Relaxed point defects in Ta3W (Fm-3m)

Each is one defect in a periodic cell, named by the atoms that it adds and removes. Nearby atoms may have rearranged, and its site needn't be the most stable one. Unless it was free, the lattice is the bulk crystal's, which may come from another functional.

Hf in place of one Ta atom (HfTa47W16), relaxed in r2SCAN:
64
Lattice="-6.5263 6.5263 -6.5263 6.5263 6.5263 -6.5263 6.5263 -6.5263 -6.5263" pbc="T T T"
Ta 4.876 4.874 -17.922
W 3.267 3.265 -16.314
Ta 6.53 3.262 -16.311
Ta 3.264 6.528 -16.311
Ta 4.904 1.632 -14.681
Ta 8.157 1.632 -14.681
Ta 1.659 1.657 -14.706
Ta 1.634 4.902 -14.681
Ta 4.9 4.898 -14.677
Ta 1.634 8.155 -14.681
Hf 0.004 0.002 -13.051
W 3.258 0.002 -13.051
Ta 6.53 0.002 -13.051
W 9.803 0.002 -13.051
W 0.004 3.256 -13.051
Ta 3.27 3.269 -13.051
W 6.53 3.265 -13.051
Ta 0.004 6.528 -13.051
W 3.267 6.529 -13.051
W 0.004 9.801 -13.051
Ta 1.659 -1.652 -11.396
Ta 4.904 -1.628 -11.421
Ta 8.157 -1.628 -11.421
Ta 4.904 1.632 -11.421
Ta 8.157 1.632 -11.421
Ta -1.65 1.657 -11.396
Ta 1.659 1.657 -11.396
Ta -1.626 4.902 -11.421
Ta 1.634 4.902 -11.421
Ta 4.9 4.898 -11.425
Ta -1.626 8.155 -11.421
Ta 1.634 8.155 -11.421
W 3.267 -3.26 -9.788
Ta 6.53 -3.258 -9.791
W 0.004 0.002 -9.797
Ta 3.27 0.002 -9.785
W 6.53 0.002 -9.788
W -3.259 3.266 -9.788
Ta 0.004 3.269 -9.785
W 3.267 3.265 -9.789
Ta 6.53 3.262 -9.791
Ta -3.256 6.528 -9.791
W 0.004 6.529 -9.788
Ta 3.264 6.528 -9.791
Ta 4.876 -4.869 -8.18
Ta 1.634 -1.628 -8.151
Ta 4.9 -1.624 -8.155
Ta -1.626 1.632 -8.151
Ta 1.634 1.632 -8.151
Ta 4.9 1.628 -8.155
Ta -4.867 4.874 -8.179
Ta -1.622 4.898 -8.155
Ta 1.63 4.898 -8.155
Ta 4.876 4.874 -8.18
Ta 3.264 -3.258 -6.525
Ta 0.004 0.002 -6.525
W 3.267 0.003 -6.525
Ta -3.256 3.262 -6.525
W 0.004 3.265 -6.525
Ta 3.264 3.262 -6.525
Ta 1.634 -1.628 -4.899
Ta -1.626 1.632 -4.899
Ta 1.634 1.632 -4.898
W 0.004 0.002 -3.253

Hf in place of one W atom (HfTa48W15), relaxed in r2SCAN:
64
Lattice="-6.5263 6.5263 -6.5263 6.5263 6.5263 -6.5263 6.5263 -6.5263 -6.5263" pbc="T T T"
Ta 4.896 4.894 -17.936
W 3.267 3.265 -16.314
Ta 6.53 3.266 -16.314
Ta 3.268 6.528 -16.314
W 6.521 6.519 -16.314
Ta 8.164 1.643 -14.685
Ta 4.896 4.894 -14.692
Ta 1.645 8.163 -14.685
Ta 6.53 0.002 -13.051
W 6.54 3.265 -13.061
Ta 0.004 6.529 -13.052
W 3.267 6.538 -13.061
W 9.793 0.012 -13.042
Ta 3.267 3.265 -13.03
W 0.013 9.792 -13.042
Ta 1.592 1.59 -11.463
Ta 4.942 1.59 -11.463
Ta 1.592 4.94 -11.463
Ta 4.942 4.941 -11.464
Ta 8.164 -1.632 -11.41
Ta 8.172 1.636 -11.417
Ta -1.631 8.163 -11.41
Ta 1.638 8.17 -11.417
W 3.267 -3.26 -9.788
Ta 6.53 -3.261 -9.788
Ta 3.267 0.023 -9.788
W 6.54 -0.007 -9.788
W -3.258 3.265 -9.788
Ta 0.025 3.265 -9.788
Hf 3.268 3.266 -9.788
Ta 6.508 3.265 -9.788
Ta -3.259 6.528 -9.788
W -0.006 6.538 -9.788
Ta 3.267 6.507 -9.788
Ta 4.896 -4.883 -8.159
Ta 1.638 -1.638 -8.159
Ta 4.896 -1.638 -8.159
Ta 8.164 -1.632 -8.166
Ta -1.636 1.636 -8.159
Ta -4.881 4.894 -8.159
Ta -1.636 4.894 -8.159
Ta -1.63 8.163 -8.166
Ta 1.592 1.59 -8.113
Ta 4.942 1.59 -8.113
Ta 1.592 4.941 -8.113
Ta 4.943 4.941 -8.112
Ta 3.268 -3.261 -6.525
W 6.521 -3.261 -6.534
Ta 0.003 0.001 -6.524
W 3.267 -0.007 -6.515
Ta -3.259 3.266 -6.525
W -0.006 3.265 -6.515
Ta 3.267 3.265 -6.546
Ta -6.524 6.527 -6.526
W -3.259 6.519 -6.534
Ta 4.89 -4.89 -4.891
Ta 1.645 -1.632 -4.891
Ta 4.89 -1.632 -4.891
Ta -1.631 1.643 -4.89
Ta 1.638 1.636 -4.884
Ta -4.889 4.888 -4.891
Ta -1.63 4.888 -4.891
W 0.013 0.011 -3.262
Ta 1.638 1.636 -1.639
